Relaxed structures from a DFT study of GaAs (F-43m); in hydrostatic tension

They can include metastable forms, forms that only their symmetry keeps from distorting, and reference structures, such as a clean host or a free molecule. Many lattices were held, and may come from another functional.

The crystal (GaAs), relaxed in r2SCAN with its hydrostatic tensile strain held at 0.8%:
{"group": "F-43m", "cell": {"a": 5.715}, "sites": [["As", "4d", 0.25, 0.25, 0.75], ["Ga", "4a", 0, 0, 0]]}

The crystal (GaAs), relaxed in r2SCAN with its hydrostatic tensile strain held at 2%:
{"group": "F-43m", "cell": {"a": 5.783}, "sites": [["As", "4d", 0.25, 0.25, 0.75], ["Ga", "4a", 0, 0, 0]]}

The crystal (GaAs), relaxed in r2SCAN with its hydrostatic tensile strain held at 4%:
{"group": "F-43m", "cell": {"a": 5.897}, "sites": [["As", "4d", 0.25, 0.25, 0.75], ["Ga", "4a", 0, 0, 0]]}

The crystal (GaAs), relaxed in r2SCAN with its hydrostatic tensile strain held at 6%:
{"group": "F-43m", "cell": {"a": 6.01}, "sites": [["As", "4d", 0.25, 0.25, 0.75], ["Ga", "4a", 0, 0, 0]]}

The crystal (GaAs), relaxed in r2SCAN with its hydrostatic tensile strain held at 8%:
{"group": "F-43m", "cell": {"a": 6.124}, "sites": [["As", "4d", 0.25, 0.25, 0.75], ["Ga", "4a", 0, 0, 0]]}

The crystal (GaAs), relaxed in r2SCAN with its hydrostatic tensile strain held at 10%:
{"group": "F-43m", "cell": {"a": 6.237}, "sites": [["As", "4d", 0.25, 0.25, 0.75], ["Ga", "4a", 0, 0, 0]]}

The crystal (GaAs), relaxed in r2SCAN with its hydrostatic tensile strain held at 12%:
{"group": "F-43m", "cell": {"a": 6.35}, "sites": [["As", "4d", 0.25, 0.25, 0.75], ["Ga", "4a", 0, 0, 0]]}

The crystal (GaAs), relaxed in r2SCAN with its hydrostatic tensile strain held at 14%:
{"group": "F-43m", "cell": {"a": 6.464}, "sites": [["As", "4d", 0.25, 0.25, 0.75], ["Ga", "4a", 0, 0, 0]]}

The crystal (GaAs), relaxed in r2SCAN with its hydrostatic tensile strain held at 16%:
{"group": "F-43m", "cell": {"a": 6.577}, "sites": [["As", "4d", 0.25, 0.25, 0.75], ["Ga", "4a", 0, 0, 0]]}

The crystal (GaAs), relaxed in r2SCAN with its hydrostatic tensile strain held at 18%:
{"group": "F-43m", "cell": {"a": 6.691}, "sites": [["As", "4d", 0.25, 0.25, 0.75], ["Ga", "4a", 0, 0, 0]]}

The crystal (GaAs), relaxed in PBEsol with its hydrostatic tensile strain held at 0.8%:
{"group": "F-43m", "cell": {"a": 5.707}, "sites": [["As", "4d", 0.25, 0.25, 0.75], ["Ga", "4a", 0, 0, 0]]}

The crystal (GaAs), relaxed in PBEsol with its hydrostatic tensile strain held at 2%:
{"group": "F-43m", "cell": {"a": 5.775}, "sites": [["As", "4d", 0.25, 0.25, 0.75], ["Ga", "4a", 0, 0, 0]]}

The crystal (GaAs), relaxed in PBEsol with its hydrostatic tensile strain held at 4%:
{"group": "F-43m", "cell": {"a": 5.888}, "sites": [["As", "4d", 0.25, 0.25, 0.75], ["Ga", "4a", 0, 0, 0]]}

The crystal (GaAs), relaxed in PBEsol with its hydrostatic tensile strain held at 6%:
{"group": "F-43m", "cell": {"a": 6.001}, "sites": [["As", "4d", 0.25, 0.25, 0.75], ["Ga", "4a", 0, 0, 0]]}

The crystal (GaAs), relaxed in PBEsol with its hydrostatic tensile strain held at 8%:
{"group": "F-43m", "cell": {"a": 6.115}, "sites": [["As", "4d", 0.25, 0.25, 0.75], ["Ga", "4a", 0, 0, 0]]}

The crystal (GaAs), relaxed in PBEsol with its hydrostatic tensile strain held at 10%:
{"group": "F-43m", "cell": {"a": 6.228}, "sites": [["As", "4d", 0.25, 0.25, 0.75], ["Ga", "4a", 0, 0, 0]]}

The crystal (GaAs), relaxed in PBEsol with its hydrostatic tensile strain held at 12%:
{"group": "F-43m", "cell": {"a": 6.341}, "sites": [["As", "4d", 0.25, 0.25, 0.75], ["Ga", "4a", 0, 0, 0]]}

The crystal (GaAs), relaxed in PBEsol with its hydrostatic tensile strain held at 14%:
{"group": "F-43m", "cell": {"a": 6.454}, "sites": [["As", "4d", 0.25, 0.25, 0.75], ["Ga", "4a", 0, 0, 0]]}

The crystal (GaAs), relaxed in PBEsol with its hydrostatic tensile strain held at 16%:
{"group": "F-43m", "cell": {"a": 6.567}, "sites": [["As", "4d", 0.25, 0.25, 0.75], ["Ga", "4a", 0, 0, 0]]}

The crystal (GaAs), relaxed in PBEsol with its hydrostatic tensile strain held at 18%:
{"group": "F-43m", "cell": {"a": 6.681}, "sites": [["As", "4d", 0.25, 0.25, 0.75], ["Ga", "4a", 0, 0, 0]]}

The crystal (GaAs), relaxed in RPBE with its hydrostatic tensile strain held at 0.8%:
{"group": "F-43m", "cell": {"a": 5.852}, "sites": [["As", "4d", 0.25, 0.25, 0.75], ["Ga", "4a", 0, 0, 0]]}

The crystal (GaAs), relaxed in RPBE with its hydrostatic tensile strain held at 2%:
{"group": "F-43m", "cell": {"a": 5.921}, "sites": [["As", "4d", 0.25, 0.25, 0.75], ["Ga", "4a", 0, 0, 0]]}

The crystal (GaAs), relaxed in RPBE with its hydrostatic tensile strain held at 4%:
{"group": "F-43m", "cell": {"a": 6.037}, "sites": [["As", "4d", 0.25, 0.25, 0.75], ["Ga", "4a", 0, 0, 0]]}

The crystal (GaAs), relaxed in RPBE with its hydrostatic tensile strain held at 6%:
{"group": "F-43m", "cell": {"a": 6.154}, "sites": [["As", "4d", 0.25, 0.25, 0.75], ["Ga", "4a", 0, 0, 0]]}

The crystal (GaAs), relaxed in RPBE with its hydrostatic tensile strain held at 8%:
{"group": "F-43m", "cell": {"a": 6.27}, "sites": [["As", "4d", 0.25, 0.25, 0.75], ["Ga", "4a", 0, 0, 0]]}

The crystal (GaAs), relaxed in RPBE with its hydrostatic tensile strain held at 10%:
{"group": "F-43m", "cell": {"a": 6.386}, "sites": [["As", "4d", 0.25, 0.25, 0.75], ["Ga", "4a", 0, 0, 0]]}

The crystal (GaAs), relaxed in RPBE with its hydrostatic tensile strain held at 12%:
{"group": "F-43m", "cell": {"a": 6.502}, "sites": [["As", "4d", 0.25, 0.25, 0.75], ["Ga", "4a", 0, 0, 0]]}

The crystal (GaAs), relaxed in RPBE with its hydrostatic tensile strain held at 14%:
{"group": "F-43m", "cell": {"a": 6.618}, "sites": [["As", "4d", 0.25, 0.25, 0.75], ["Ga", "4a", 0, 0, 0]]}

The crystal (GaAs), relaxed in RPBE with its hydrostatic tensile strain held at 16%:
{"group": "F-43m", "cell": {"a": 6.734}, "sites": [["As", "4d", 0.25, 0.25, 0.75], ["Ga", "4a", 0, 0, 0]]}

The crystal (GaAs), relaxed in RPBE with its hydrostatic tensile strain held at 18%:
{"group": "F-43m", "cell": {"a": 6.85}, "sites": [["As", "4d", 0.25, 0.25, 0.75], ["Ga", "4a", 0, 0, 0]]}
